Relaxed crystal structures

La3SbSe2 (Immm), relaxed in PBEsol:
{"group": "Immm", "cell": {"a": 4.375, "b": 6.185, "c": 13.035}, "sites": [["La", "2a", 0, 0, 0], ["La", "4i", 0, 0, 0.3255], ["Sb", "2d", 0.5, 0, 0.5], ["Se", "4j", 0.5, 0, 0.1639]]}

La3SbSe2 (C2/m), relaxed in r2SCAN:
{"group": "C2/m", "cell": {"a": 7.675, "b": 13.308, "c": 7.656, "beta": 109.61}, "sites": [["Sb", "4g", 0, 0.1661, 0], ["Se", "2b", 0, 0.5, 0], ["Se", "2c", 0, 0, 0.5], ["Se", "4h", 0, 0.6702, 0.5], ["La", "4i", 0.2603, 0, 0.26], ["La", "8j", 0.2492, 0.3366, 0.2582]]}
